Relaxed structures: amorphous SiO2/HfO2 with an oxide layer of 75% Ba and 25% Sm

Each slab has the added oxide between SiO2 below and HfO2 above. Learned potentials melted, quenched and relaxed it. DFT then relaxed only its middle, for up to 12 steps.

A slab (Ba6Hf24O105Si24Sm2), relaxed in r2SCAN:
161
Lattice="10.5 0 0 0 10.5 0 0 0 30" pbc="T T F"
O 0.076 7.246 5.333
O 2.615 6.814 5.509
O 3.907 4.44 5.913
O 7.717 6.801 5.862
O 5.443 2.107 6
O 1.752 9.341 5.975
O 6.523 4.466 6.05
Si 1.427 7.761 6.084
O 3.986 0.092 6.159
O 5.176 6.732 6.151
Si 3.738 6.014 6.341
Si 9.23 7.217 6.262
O 6.92 10.473 6.345
O 9.103 8.836 6.448
Si 5.208 3.607 6.476
Si 6.545 5.991 6.618
Si 5.449 0.635 6.679
Si 2.524 10.424 6.906
O 1.488 1.186 7.132
Si 8.323 10.082 7.116
O 9.348 0.839 7.318
O 10.342 3.313 7.346
O 9.539 5.99 7.306
O 1.266 7.563 7.701
Si 0.108 1.765 7.827
O 3.376 6.123 7.926
O 5.057 3.62 8.093
Si 10.142 4.735 8.127
O 5.37 0.556 8.298
O 6.45 5.825 8.269
O 2.964 9.984 8.425
O 7.96 9.428 8.542
O 1.083 5.178 8.737
Si 2.001 6.512 8.697
Si 5.653 4.68 9.156
Si 4.172 0.146 9.304
O 9.086 4.431 9.255
O 0.178 1.789 9.442
Si 6.942 9.107 9.907
O 5.282 9.38 9.906
O 2.472 7.127 10.081
O 6.73 3.952 10.187
O 4.526 5.25 10.189
O 7.232 7.505 10.254
O 3.857 1.051 10.532
Si 8.3 4.138 10.59
Si 10.05 1.571 10.922
O 9.381 0.132 11.03
Si 3.485 6.228 11.025
O 8.959 2.788 11.254
O 7.263 9.746 11.403
O 8.478 5.451 11.54
Si 7.759 6.93 11.69
O 4.321 7.354 11.838
O 2.482 5.355 11.886
O 0.785 1.519 11.991
Ba 3.177 2.939 12.338
O 8.896 7.971 12.254
Si 8.837 9.681 12.3
Sm 4.81 10.139 12.326
O 2.531 9.844 12.486
O 6.616 6.638 12.787
Si 1.244 0.168 12.944
O 10.452 9.679 13.068
O 5.012 1.522 13.319
Ba 0.906 6.723 13.312
Si 5.11 7.095 13.273
O 8.105 10.414 13.602
Ba 6.91 2.908 14.001
O 4.335 5.901 13.988
O 5.16 8.533 13.982
O 9.956 3.959 14.187
O 1.66 0.986 14.306
O 2.327 3.876 14.751
Si 8.418 0.1 15.218
Hf 0.856 2.625 15.227
O 9.729 1.045 15.514
Si 9.428 4.694 15.527
O 7.864 5.002 15.568
O 10.204 6.114 15.716
Hf 3.62 5.191 15.822
O 7.21 0.99 15.857
O 5.312 3.981 15.926
O 8.538 9.188 16.012
O 2.128 6.722 16.067
Ba 5.63 8.807 16.588
O 10.001 3.663 16.666
O 4.981 6.442 16.684
Ba 1.539 10.002 16.752
Si 0.758 6.569 16.898
O 1.593 2.113 16.966
Ba 4.411 2 17.107
Hf 6.517 5.259 17.091
O 0.205 7.972 17.435
O 3.046 4.289 17.528
Sm 8.853 1.886 17.616
O 7.266 3.456 17.904
O 7.453 7.077 17.859
Hf 8.843 8.628 18.002
O 0.654 5.607 18.222
O 3.624 9.487 18.23
O 7.254 9.895 18.413
O 9.967 10.343 18.399
Hf 1.519 3.628 18.646
O 6.132 5.291 19.134
O 0.069 2.347 19.243
O 5.655 1.786 19.416
O 2.83 2.301 19.434
O 9.108 7.436 19.784
O 8.145 1.831 19.914
Hf 6.93 3.53 19.905
Hf 7.11 6.714 20.038
Hf 3.595 8.75 20
Hf 6.889 0.242 20.123
O 1.958 7.559 20.066
O 5.428 7.833 20.095
Hf 10.392 0.633 20.218
Hf 0.422 6.432 20.18
O 1.367 4.681 20.547
O 8.285 4.889 20.641
Hf 4.127 2.01 20.732
O 1.624 10.219 20.675
O 8.687 10.005 20.779
O 4.878 10.349 20.76
O 5.108 3.748 20.87
O 3.345 0.869 22.342
O 6.851 0.865 22.34
O 10.354 0.87 22.343
O 3.34 6.118 22.325
O 6.851 6.111 22.322
O 10.357 6.117 22.324
O 3.352 3.588 22.536
O 6.852 3.583 22.526
O 10.352 3.588 22.535
O 3.351 8.842 22.526
O 6.852 8.838 22.519
O 10.355 8.842 22.525
Hf 1.602 4.705 22.814
Hf 5.103 4.699 22.809
Hf 8.602 4.699 22.809
Hf 1.603 9.961 22.823
Hf 5.103 9.955 22.818
Hf 8.604 9.955 22.818
Hf 3.352 2.119 23.929
Hf 6.852 2.116 23.926
Hf 10.352 2.118 23.93
Hf 3.351 7.367 23.911
Hf 6.853 7.364 23.905
Hf 10.354 7.365 23.91
O 1.601 0.823 24.305
O 5.103 0.82 24.295
O 8.602 0.818 24.298
O 1.602 3.267 24.348
O 5.106 3.265 24.348
O 8.599 3.263 24.347
O 1.601 6.072 24.289
O 5.101 6.071 24.276
O 8.604 6.068 24.277
O 1.603 8.515 24.342
O 5.104 8.511 24.337
O 8.601 8.508 24.335

A slab (Ba6Hf24O105Si24Sm2), relaxed in r2SCAN:
161
Lattice="10.5 0 0 0 10.5 0 0 0 29" pbc="T T F"
O 3.533 9.895 5.043
O 1.272 0.677 5.131
O 3.287 2.171 5.098
O 3.229 7.18 5.392
O 9.991 2.781 5.485
Si 2.821 0.724 5.646
O 2.45 4.68 5.609
O 9.232 0.253 5.835
O 5.011 3.895 5.786
Si 0.002 1.269 5.892
O 7.404 2.807 5.942
Si 3.462 3.5 6.005
Si 3.416 8.642 6.073
Si 2.376 6.126 6.303
Si 8.826 3.444 6.413
O 8.62 5.064 6.512
O 0.836 6.633 6.465
Si 6.089 3.212 6.79
O 1.993 8.897 6.869
O 4.726 8.61 7.006
O 7.237 9.408 6.96
Si 8.752 9.887 7.134
O 6.768 6.92 7.206
O 3.221 0.674 7.252
O 9.786 8.64 7.306
Si 0.744 7.982 7.396
O 0.48 1.343 7.452
O 5.498 1.942 7.612
O 3.233 3.182 7.605
Si 7.53 5.58 7.628
Si 6.188 8.374 7.624
O 6.457 4.384 7.841
O 3.021 6.167 7.818
O 9.069 2.975 7.955
Si 3.953 1.817 8.153
O 8.807 0.345 8.453
Si 9.789 1.639 8.512
O 1.119 7.676 8.945
O 8.373 5.779 8.974
Si 2.608 7 9.184
O 6.108 8.685 9.2
O 0.35 4.903 9.506
O 3.546 8.245 9.551
O 3.986 1.567 9.732
O 10.201 1.607 10.06
O 2.548 3.543 10.119
Si 9.343 5.194 10.138
Si 4.955 8.549 10.348
O 2.455 6.109 10.525
Ba 6.794 2.432 10.649
Si 1.566 4.727 10.56
O 6.15 4.743 10.757
O 8.917 3.871 10.92
Si 3.13 2.295 10.969
O 9.549 6.469 11.119
O 5.263 7.25 11.208
O 4.761 9.855 11.24
Ba 0.693 9.553 11.382
O 2.022 1.418 11.672
Si 5.96 5.907 11.78
O 4.297 2.809 12.014
Sm 10.344 2.527 12.143
O 1.096 4.42 12.06
O 7.281 6.377 12.626
Si 8.861 6.886 12.552
O 9.019 8.485 12.56
O 4.783 5.422 12.891
O 6.294 0.943 13.248
O 8.435 2.257 13.293
Si 4.558 3.826 13.304
Hf 4.641 10.13 13.27
O 2.603 9.431 13.546
O 9.662 6.122 13.73
Ba 2.042 6.178 13.699
O 0.342 0.252 13.822
O 6.032 3.462 13.896
O 5.716 8.759 13.886
Si 7.014 2.172 14.062
O 3.343 3.855 14.311
Ba 8.356 9.915 14.481
Si 1.31 9.662 14.593
O 0.575 8.217 14.781
O 4.402 0.655 15.078
Ba 5.621 6.727 15.334
O 7.313 1.921 15.656
Sm 9.922 6.463 15.905
O 3.84 8.706 16.037
Ba 2.398 2.293 16.131
O 1.279 5.142 16.174
Si 4.713 10.051 16.21
O 1.609 10.157 16.15
O 7.782 5.771 16.263
O 6.28 9.688 16.526
O 3.908 0.169 17.553
Hf 7.661 2.113 17.622
O 1.044 7.412 17.634
Hf 2.419 8.936 17.645
O 8.846 0.333 17.681
O 3.471 4.063 17.681
O 8.942 7.789 17.701
O 8.908 3.798 17.757
O 3.567 7.122 17.805
Hf 2.201 5.626 17.892
O 6.405 7.305 17.944
O 6.309 3.597 18.098
Hf 7.414 5.42 18.172
Hf 7.382 9.172 18.203
O 6.455 0.856 18.614
O 0.649 2.132 18.88
O 0.78 9.405 19.06
O 0.669 5.443 19.184
Hf 10.171 7.557 19.225
Hf 10.054 0.475 19.305
Hf 4.628 3.934 19.283
Hf 4.884 7.297 19.346
Hf 4.747 0.285 19.395
Hf 10.071 3.742 19.368
O 5.892 5.548 19.6
O 3.417 9.088 19.633
O 5.957 9.077 19.623
O 8.721 5.706 19.723
O 3.841 2.093 19.787
O 8.69 2.125 19.801
O 3.384 5.578 19.823
O 8.774 9.16 19.831
O 4.635 0.371 21.438
O 4.636 3.869 21.439
O 4.637 7.37 21.435
O 9.887 0.362 21.453
O 9.889 3.863 21.455
O 9.888 7.365 21.456
O 2.108 0.366 21.634
O 7.36 0.375 21.645
O 2.111 3.869 21.637
O 7.362 3.872 21.644
O 2.108 7.368 21.632
O 7.364 7.373 21.644
Hf 3.228 2.118 21.92
Hf 8.479 2.121 21.939
Hf 3.227 5.62 21.919
Hf 8.479 5.621 21.94
Hf 3.226 9.118 21.917
Hf 8.478 9.124 21.938
Hf 0.646 0.364 23.032
Hf 5.887 0.374 23.027
Hf 0.648 3.865 23.034
Hf 5.889 3.872 23.027
Hf 0.646 7.366 23.034
Hf 5.889 7.373 23.024
O 4.597 2.125 23.395
O 9.856 2.115 23.408
O 4.596 5.626 23.394
O 9.851 5.614 23.413
O 4.596 9.123 23.391
O 9.851 9.122 23.411
O 1.798 2.115 23.452
O 7.039 2.125 23.462
O 1.794 5.62 23.452
O 7.036 5.623 23.457
O 1.795 9.113 23.452
O 7.036 9.124 23.458

A slab (Ba6Hf24O105Si24Sm2), relaxed in r2SCAN:
161
Lattice="10.5 0 0 0 10.5 0 0 0 30" pbc="T T F"
O 6.418 1.572 5.467
O 6.151 4.342 5.493
O 4.098 6.416 5.468
O 1.29 6.825 5.512
O 8.534 3.008 5.64
O 9.166 7.465 5.612
O 7.341 9.453 5.774
O 0.769 2.7 6.039
Si 6.956 3.012 6.036
O 6.619 6.899 6.044
O 4.811 10.078 6.032
O 10.021 4.987 6.101
Si 5.498 5.743 6.1
Si 6.309 0.128 6.226
Si 10.364 6.546 6.242
Si 2.75 7.057 6.207
Si 7.791 7.989 6.327
Si 9.867 3.431 6.447
O 2.774 8.665 6.438
O 2.642 0.963 6.497
Si 3.431 10.082 6.861
Si 2.055 2.389 6.995
O 3.116 3.634 7.015
O 5.06 5.32 7.606
O 2.64 6.227 7.601
O 6.863 2.955 7.669
O 6.517 0.387 7.811
O 10.346 6.828 7.853
O 8.091 8.083 7.934
O 9.66 3.035 8.022
Si 3.524 4.917 7.959
O 3.594 10.123 8.467
O 1.585 2.335 8.553
Si 6.589 1.735 8.697
Si 9.029 7.041 8.773
O 8.13 5.674 8.947
Si 0.269 2.947 9.299
O 5.11 1.497 9.459
O 3.387 4.703 9.502
Si 4.324 0.084 9.819
O 5.95 4.179 9.782
O 0.838 4.348 10.003
Si 6.946 5.455 10.006
O 7.446 2.039 10.089
O 9.397 7.576 10.214
O 5.375 9.409 10.231
O 6.181 6.824 10.254
O 10.273 2.144 10.619
Si 2.324 4.585 10.676
O 3.177 0.24 10.925
Si 6.693 3.263 10.926
Si 5.755 8.118 11.163
O 7.665 4.571 11.306
Ba 9.043 9.871 11.293
O 2.993 3.395 11.544
O 2.28 5.944 11.573
O 4.404 7.638 11.967
O 5.656 2.855 12.08
O 6.938 8.541 12.132
Ba 9.907 5.867 12.21
Si 2.286 0.033 12.293
Si 0.036 2.188 12.353
O 1.258 9.319 12.366
O 1.439 1.396 12.535
Si 4.248 3.555 12.561
Si 3.464 6.473 12.655
O 4.462 5.142 12.785
O 9.294 1.363 12.943
O 0.343 3.625 13.014
O 3.458 0.11 13.468
O 3.78 2.785 13.9
O 2.838 6.939 14.018
Ba 5.523 8.845 14.38
Si 4.045 1.259 14.517
O 9.846 6.264 14.646
O 5.572 0.975 14.804
Ba 0.84 8.418 14.878
Sm 1.609 3.598 15.222
Ba 8.275 1.234 15.456
O 8.175 4.253 15.459
O 8.046 9.022 15.522
O 3.013 1.293 15.78
Si 9.254 5.36 15.839
O 3.29 4.918 15.95
O 3.384 8.792 15.979
O 0.209 2.274 16.361
O 5.69 7.06 16.432
O 0.046 4.759 16.697
Hf 3.512 6.685 16.748
Ba 6.146 4.462 16.971
O 8.655 6.416 17.055
O 1.528 6.969 17.099
Hf 7.347 8.165 17.093
Hf 2.92 10.249 17.144
O 1.006 9.932 17.278
O 6.259 9.906 17.477
Hf 10.251 3.01 18.13
Hf 10.492 6.644 18.267
O 9.299 1.114 18.42
O 4.015 5.546 18.403
O 8.209 3.447 18.541
O 3.972 0.784 18.616
O 3.546 8.574 18.588
O 9.147 8.572 18.56
Hf 0.007 10.164 19.003
O 1.275 2.051 19.162
O 10.269 4.931 19.217
O 6.546 7.884 19.173
Hf 5.298 9.568 19.166
O 0.914 7.707 19.7
O 6.389 4.805 19.901
Sm 7.848 1.519 20.124
Hf 2.847 1.383 20.232
Hf 8.399 4.788 20.216
Hf 4.477 5.029 20.19
O 1.582 10.216 20.242
Hf 2.59 8.397 20.409
Hf 8.02 8.505 20.391
O 6.682 10.132 20.451
O 3.919 3.121 20.72
O 8.89 6.698 20.753
O 9.278 10.134 20.756
O 9.175 3.139 20.937
O 3.922 6.819 20.882
O 3.981 10.075 20.858
O 2.702 1.426 22.492
O 7.951 1.426 22.494
O 2.702 4.928 22.492
O 7.951 4.927 22.494
O 2.702 8.426 22.491
O 7.952 8.424 22.493
O 5.231 1.425 22.69
O 10.479 1.423 22.694
O 5.231 4.924 22.689
O 10.479 4.922 22.692
O 5.23 8.425 22.688
O 10.48 8.423 22.691
Hf 4.119 3.176 22.975
Hf 9.367 3.172 22.98
Hf 4.118 6.675 22.974
Hf 9.367 6.672 22.979
Hf 4.119 10.176 22.976
Hf 9.369 10.171 22.979
Hf 1.455 1.422 24.079
Hf 6.704 1.424 24.079
Hf 1.455 4.922 24.079
Hf 6.704 4.924 24.079
Hf 1.456 8.421 24.078
Hf 6.703 8.424 24.078
O 2.75 3.174 24.447
O 2.751 6.675 24.45
O 2.752 10.174 24.448
O 0.31 3.173 24.507
O 5.559 3.176 24.502
O 8 3.176 24.453
O 0.311 6.672 24.504
O 5.56 6.675 24.501
O 8.001 6.675 24.453
O 0.31 10.171 24.504
O 5.559 10.175 24.501
O 8.001 10.173 24.451

A slab (Ba6Hf24O105Si24Sm2), relaxed in r2SCAN:
161
Lattice="10.5 0 0 0 10.5 0 0 0 30" pbc="T T F"
O 5.259 4.156 5.543
O 2.559 4.74 5.473
O 4.433 6.752 5.487
O 10.474 4.151 5.81
Si 4.066 5.213 5.921
O 2.59 8.597 5.92
O 5.955 1.586 6.028
O 5.133 9.379 5.983
O 7.864 3.404 6.221
O 10.284 9.016 6.198
Si 4.122 8.143 6.326
Si 6.244 3.152 6.407
Si 1.242 4.993 6.425
O 0.971 6.608 6.456
O 7.634 10.082 6.484
Si 6.064 0.06 6.641
Si 1.165 8.214 6.627
Si 9.262 3.897 6.885
Si 8.955 9.348 7.123
O 3.843 5.244 7.52
O 9.126 5.378 7.527
O 8.441 7.936 7.697
O 4.256 7.725 7.924
O 5.896 3.523 7.953
O 1.379 4.453 7.976
O 5.434 0.229 8.141
O 9.848 2.943 8.099
O 1.408 8.662 8.16
O 6.817 6.023 8.301
O 9.446 10.3 8.337
Si 8.358 6.497 8.377
Si 3.867 6.323 8.714
Si 6.134 4.733 9.014
Si 0.545 3.571 9.074
O 7.526 1.266 9.374
Si 6.06 0.544 9.595
O 1.733 2.566 9.615
O 1.646 10.361 9.564
Si 8.979 0.612 9.658
O 4.845 5.497 9.705
O 2.677 6.945 9.668
O 8.982 6.513 9.822
Si 1.845 8.644 9.775
Si 1.291 1.181 10.32
O 5.048 1.538 10.342
O 10.159 1.526 10.298
O 6.852 4.131 10.329
O 10.431 4.369 10.312
O 6.391 9.635 10.431
O 0.446 8.166 10.64
Si 9.683 7.262 11.037
O 2.941 9.026 11.078
O 8.758 10.314 11.086
Si 7.539 9.356 11.566
O 8.386 7.977 11.741
O 1.72 0.868 11.88
Si 4.793 2.009 11.904
Si 10.053 4.467 11.889
Si 6.937 3.945 11.971
Ba 3.876 5.964 12.086
O 10.096 6.11 12.138
O 3.855 3.242 12.212
O 8.566 3.834 12.194
Si 2.878 10.186 12.255
O 6.362 2.416 12.412
O 4.232 0.59 12.55
O 0.51 3.658 12.842
O 6.238 5.061 12.845
O 7.023 9.727 13.035
Ba 9.751 1.43 13.213
O 2.448 9.468 13.611
O 4.997 8.058 13.795
O 2.481 6.311 14.27
Si 6.335 8.854 14.309
Ba 2.343 3.374 14.618
Ba 10.083 7.236 14.661
O 7.468 7.859 14.896
Hf 3.125 8.01 14.871
O 0.732 0.946 15.11
O 8.849 5.321 15.44
O 6.061 10.008 15.414
Ba 6.14 5.62 15.556
Sm 6.255 1.662 15.725
O 4.529 2.865 15.945
O 1.498 8.605 16.066
O 8.058 2.965 16.23
O 0.274 3.517 16.295
Si 9.265 4.087 16.333
O 4.319 7.719 16.374
Hf 1.208 0.001 16.672
Ba 7.606 8.518 17.556
O 10.19 9.864 17.776
O 2.008 1.488 17.938
O 6.305 1.505 18.032
O 9.239 4.43 17.98
O 2.374 4.164 18.143
O 6.142 4.184 18.113
O 9.737 7.085 18.134
Sm 4.234 2.951 18.236
O 5.851 6.755 18.171
O 2.362 6.857 18.306
Hf 4.177 7.931 18.338
O 9.481 1.863 18.364
Hf 0.65 3.155 18.396
O 2.587 9.489 18.377
Hf 7.735 3.026 18.597
Hf 0.83 8.165 18.645
O 5.304 9.482 18.791
Hf 9.366 5.822 19.743
O 7.891 9.855 19.662
Hf 6.151 0.394 19.791
Hf 9.543 0.395 19.75
Hf 2.318 0.452 19.789
Hf 2.466 5.483 19.784
Hf 6.023 5.578 19.759
O 0.563 4.511 19.881
O 4.244 4.482 19.95
O 7.791 4.448 20.036
O 4.186 1.388 20.069
O 0.687 9.692 20.107
O 0.825 1.811 20.192
O 4.171 7.026 20.228
O 7.722 6.958 20.233
O 7.703 1.808 20.266
O 0.694 7.001 20.289
O 2.472 0.588 21.893
O 5.97 0.588 21.893
O 9.473 0.588 21.894
O 2.47 5.839 21.892
O 5.971 5.839 21.892
O 9.473 5.839 21.89
O 2.471 3.113 22.085
O 5.971 3.114 22.087
O 9.469 3.114 22.085
O 2.47 8.365 22.084
O 5.971 8.365 22.087
O 9.471 8.365 22.085
Hf 0.72 1.999 22.375
Hf 4.221 1.999 22.376
Hf 7.72 1.999 22.376
Hf 0.72 7.249 22.374
Hf 4.22 7.25 22.374
Hf 7.72 7.25 22.374
Hf 2.471 4.585 23.474
Hf 5.971 4.586 23.475
Hf 9.471 4.586 23.475
Hf 2.471 9.835 23.476
Hf 5.972 9.835 23.477
Hf 9.472 9.835 23.477
O 0.72 5.88 23.848
O 4.22 5.879 23.848
O 7.723 5.879 23.848
O 0.722 0.63 23.85
O 4.221 0.629 23.851
O 7.721 0.628 23.85
O 0.72 3.438 23.898
O 4.221 3.438 23.901
O 7.72 3.437 23.903
O 0.721 8.687 23.899
O 4.22 8.687 23.9
O 7.721 8.687 23.902

A slab (Ba6Hf24O105Si24Sm2), relaxed in r2SCAN:
161
Lattice="10.5 0 0 0 10.5 0 0 0 30" pbc="T T F"
O 8.712 0.802 5.42
O 0.924 1.578 5.535
O 3.571 0.845 5.587
O 3.072 6.178 5.576
O 9.361 3.34 5.662
O 2.744 3.464 5.676
O 6.132 10.405 5.818
O 8.337 8.736 5.862
Si 9.87 1.815 6
O 0.664 5.128 5.984
O 4.128 8.732 6.046
Si 2.43 1.911 6.104
O 8.807 6.131 6.072
Si 2.249 4.91 6.224
Si 7.721 10.218 6.164
Si 4.583 10.281 6.345
Si 9.651 4.77 6.406
Si 3.612 7.319 6.632
Si 8.448 7.494 6.902
O 4.711 6.505 7.511
O 9.931 1.533 7.604
O 7.008 7.413 7.596
O 2.352 7.602 7.642
O 2.51 1.845 7.731
O 2.392 4.998 7.849
O 7.852 10.403 7.776
O 4.439 0.126 7.948
O 9.295 4.494 7.979
O 9.434 7.773 8.18
O 7.606 2.42 8.272
O 6.715 4.896 8.36
Si 6.062 6.389 8.371
Si 8.604 1.15 8.457
Si 3.667 1.329 8.75
Si 7.96 3.932 8.731
Si 2.115 6.365 8.681
O 4.771 2.489 9.126
O 0.671 6.454 9.367
Si 10.351 7.848 9.498
O 0.888 9.145 9.529
O 5.77 7.041 9.845
O 8.924 0.721 9.946
O 3.074 6.739 9.948
O 2.913 0.531 9.977
O 4.718 4.83 10.081
O 8.39 3.863 10.298
Si 4.403 3.332 10.509
Si 4.495 6.336 10.546
Si 1.714 10.089 10.561
O 2.796 3.2 10.863
O 9.54 7.88 10.883
O 0.64 0.555 11.333
Si 9.511 0.694 11.426
O 0.266 3.844 11.581
Si 9.151 3.634 11.731
O 2.453 9.211 11.73
O 5.281 2.946 11.771
Si 1.794 3.626 12.12
O 9.088 2.037 12.195
O 4.539 6.449 12.16
O 8.912 9.992 12.301
Si 9.33 8.399 12.432
O 2.224 5.161 12.527
O 8.377 4.426 12.863
Ba 4.184 1.049 13.066
O 0.335 8.501 13.165
Si 1.927 8.792 13.239
O 2.02 2.62 13.344
Si 3.348 6.042 13.253
O 8.353 7.565 13.304
Sm 6.093 4.453 13.505
O 2.657 7.421 13.745
O 2.403 9.899 14.282
O 4.135 5.352 14.438
O 5.527 2.521 14.575
Ba 0.347 0.984 14.746
Ba 9.306 5.904 14.933
O 7.077 4.8 15.428
O 9.594 3.257 15.718
O 8.561 0.432 15.827
Sm 7.469 2.486 15.762
Ba 3.46 3.454 16.363
Ba 3.626 7.995 16.429
O 0.533 5 16.926
O 1.102 2.267 17.008
Si 10.491 3.48 17.034
O 0.238 9.114 17.083
O 3.215 5.703 17.253
Hf 8.918 9.825 17.348
O 7.503 8.413 17.538
O 7.067 2.934 17.779
Ba 6.279 5.442 17.953
Hf 1.664 5.802 18.492
O 9.889 3.301 18.572
O 2.47 7.724 18.575
O 5.075 7.596 18.73
O 5.049 0.225 18.838
O 2.253 0.266 18.828
O 7.593 0.285 18.812
O 4.757 3.387 18.828
O 10.132 0.291 18.884
O 2.055 3.773 18.963
O 0.004 7.176 18.97
Hf 1.064 9.065 19.129
Hf 6.346 9.082 19.142
Hf 1.159 1.948 19.203
Hf 6.209 1.927 19.234
O 8.043 5.49 19.864
O 2.583 5.736 20.323
Hf 3.663 0.252 20.441
Hf 9.064 3.827 20.413
Hf 3.642 3.884 20.412
Hf 9.19 7.079 20.433
Hf 3.842 7.328 20.378
O 7.931 8.779 20.362
Hf 8.917 0.302 20.48
O 7.815 2.172 20.51
O 2.588 2.001 20.658
O 2.603 9.016 20.675
O 5.103 1.926 20.944
O 10.355 1.987 20.852
O 10.334 5.38 20.944
O 5.011 5.507 20.855
O 5.182 9.052 20.9
O 10.373 9.086 20.854
O 9.201 0.245 22.544
O 3.949 0.251 22.546
O 3.949 3.738 22.537
O 9.204 3.756 22.536
O 3.955 7.227 22.542
O 9.207 7.256 22.535
O 6.473 0.248 22.74
O 1.226 3.749 22.738
O 6.478 3.747 22.724
O 6.48 7.244 22.726
O 1.234 7.25 22.735
O 1.228 0.247 22.75
Hf 0.115 1.999 23.029
Hf 5.357 1.999 23.026
Hf 0.114 5.502 23.022
Hf 5.358 5.494 23.02
Hf 0.114 8.997 23.033
Hf 5.366 8.993 23.024
Hf 2.699 0.245 24.134
Hf 7.946 0.249 24.125
Hf 2.698 3.745 24.125
Hf 7.943 3.751 24.116
Hf 2.698 7.241 24.127
Hf 7.948 7.247 24.117
O 3.988 1.998 24.502
O 6.795 2.004 24.549
O 9.234 2.006 24.491
O 3.988 5.485 24.497
O 6.793 5.498 24.546
O 9.235 5.506 24.487
O 3.99 8.989 24.491
O 6.799 8.995 24.548
O 9.238 8.998 24.5
O 1.547 2 24.559
O 1.545 5.5 24.554
O 1.55 8.992 24.564

A slab (Ba6Hf24O105Si24Sm2), relaxed in r2SCAN:
161
Lattice="10.5 0 0 0 10.5 0 0 0 30" pbc="T T F"
O 4.519 5.859 5.395
O 6.736 7.377 5.534
O 4.384 8.617 5.497
O 4.951 3.143 5.729
O 5.227 0.574 5.931
O 8.844 5.83 5.872
Si 5.155 7.275 5.918
O 8.979 3.137 6.071
O 2.621 10.382 6.184
O 0.638 4.596 6.328
Si 4.517 4.554 6.386
Si 4.161 9.939 6.403
Si 8.043 7.101 6.469
O 9.036 8.365 6.531
O 8.569 0.456 6.577
O 1.422 2.11 6.639
Si 9.541 4.578 6.588
Si 5.426 1.963 6.746
Si 8.461 1.982 7.093
O 3.075 4.313 7.079
Si 1.598 0.597 7.219
Si 1.624 3.633 7.193
O 6.899 2.22 7.312
Si 9.264 9.726 7.367
O 0.322 10.137 7.412
O 5.689 4.797 7.493
O 5.017 7.252 7.544
O 7.51 6.721 7.966
O 4.37 9.854 8.043
O 4.508 1.939 8.1
O 9.303 4.631 8.221
Si 6.006 6.187 8.265
O 9.339 2.092 8.474
O 2.257 0.732 8.698
O 1.1 3.578 8.746
O 8.564 9.489 8.835
Si 3.866 0.668 8.884
Si 10.008 3.449 9.106
O 5.623 6.17 9.818
O 4.263 0.576 10.397
Si 8.841 9.018 10.367
O 9.658 7.596 10.49
O 7.583 4.761 10.616
O 9.847 3.557 10.71
Si 6.107 5.265 11.057
O 7.364 8.993 11.09
O 9.79 10.012 11.239
O 5.071 4.069 11.311
Si 8.786 4.439 11.63
Si 10.284 7.12 11.943
Si 4.247 0.563 12.025
Ba 1.196 1.651 12.008
O 1.38 6.724 11.994
O 9.55 5.7 12.251
O 5.815 0.337 12.415
O 3.811 2.095 12.404
O 6.303 6.079 12.438
O 2.731 4.414 12.491
Si 6.729 9.506 12.508
O 9.003 1.234 12.611
Si 4.207 3.642 12.636
O 3.08 10.194 12.619
O 8.141 3.626 12.865
Si 9.514 10.082 12.927
Si 2.417 5.936 13.006
O 3.812 6.785 12.999
O 9.967 8.256 13.042
O 5.761 8.455 13.232
Si 5.36 6.914 13.488
O 7.984 9.702 13.518
Si 8.949 2.414 13.689
O 10.452 2.991 13.928
O 0.172 0.028 13.953
O 4.914 3.875 14.019
O 1.865 5.988 14.514
Ba 1.928 8.803 14.547
O 8.121 2.23 15.042
O 5.711 6.5 14.982
Sm 6.903 4.408 15.064
O 8.741 5.578 15.262
Sm 0.159 4.702 15.389
Ba 8.246 7.968 15.642
Ba 6.119 1.112 16.508
O 3.582 8.893 16.468
O 10.471 8.693 16.596
Ba 10.139 0.935 16.664
Ba 3.835 6.364 16.993
O 0.325 3.47 17.12
O 6.54 3.736 17.068
O 3.538 1.466 17.335
O 7.783 9.822 17.434
Hf 3.428 10.109 17.963
O 1.528 7.057 18.463
O 5.693 7.264 18.521
Hf 0.119 8.443 18.537
O 1.507 9.952 18.487
O 5.329 9.991 18.642
O 8.703 2.148 18.724
O 8.732 7.548 18.714
O 8.83 4.705 18.76
O 5.479 2.129 18.87
Hf 3.495 2.985 18.927
Hf 6.991 8.772 18.941
O 1.584 2.012 18.983
Hf 7.056 3.576 18.996
Hf 0.068 3.539 19.108
O 2.075 4.491 19.144
O 4.741 4.675 19.089
O 10.089 10.126 19.93
Hf 8.78 6.133 20.242
Hf 5.369 6.235 20.235
O 3.381 10.423 20.151
Hf 1.439 0.592 20.296
Hf 5.294 0.794 20.34
Hf 1.681 6.173 20.268
Hf 8.666 0.986 20.376
O 7.014 5.014 20.432
O 7.097 10.203 20.407
O 0.004 4.976 20.569
O 3.517 7.046 20.688
O 0.08 7.496 20.674
O 10.42 2.142 20.814
O 7.028 2.267 20.813
O 3.68 2.371 20.777
O 7.032 7.523 20.756
O 1.772 1.042 22.433
O 5.265 1.04 22.434
O 8.759 1.039 22.435
O 1.769 6.298 22.408
O 5.262 6.293 22.412
O 8.761 6.295 22.409
O 1.769 3.568 22.618
O 5.264 3.566 22.628
O 8.765 3.565 22.623
O 1.771 8.825 22.606
O 5.274 8.823 22.609
O 8.769 8.823 22.607
Hf 0.017 2.454 22.916
Hf 3.516 2.45 22.92
Hf 7.014 2.452 22.921
Hf 0.02 7.708 22.886
Hf 3.521 7.706 22.888
Hf 7.019 7.705 22.89
Hf 1.768 5.046 23.997
Hf 5.265 5.046 24.004
Hf 8.766 5.046 23.999
Hf 1.772 10.284 24.01
Hf 5.272 10.284 24.013
Hf 8.77 10.284 24.012
O 0.019 1.079 24.385
O 3.518 1.078 24.395
O 7.014 1.08 24.396
O 0.019 3.898 24.433
O 3.513 3.896 24.44
O 7.017 3.899 24.439
O 0.016 6.338 24.358
O 3.514 6.338 24.365
O 7.014 6.338 24.367
O 0.021 9.136 24.424
O 3.522 9.134 24.424
O 7.023 9.135 24.43
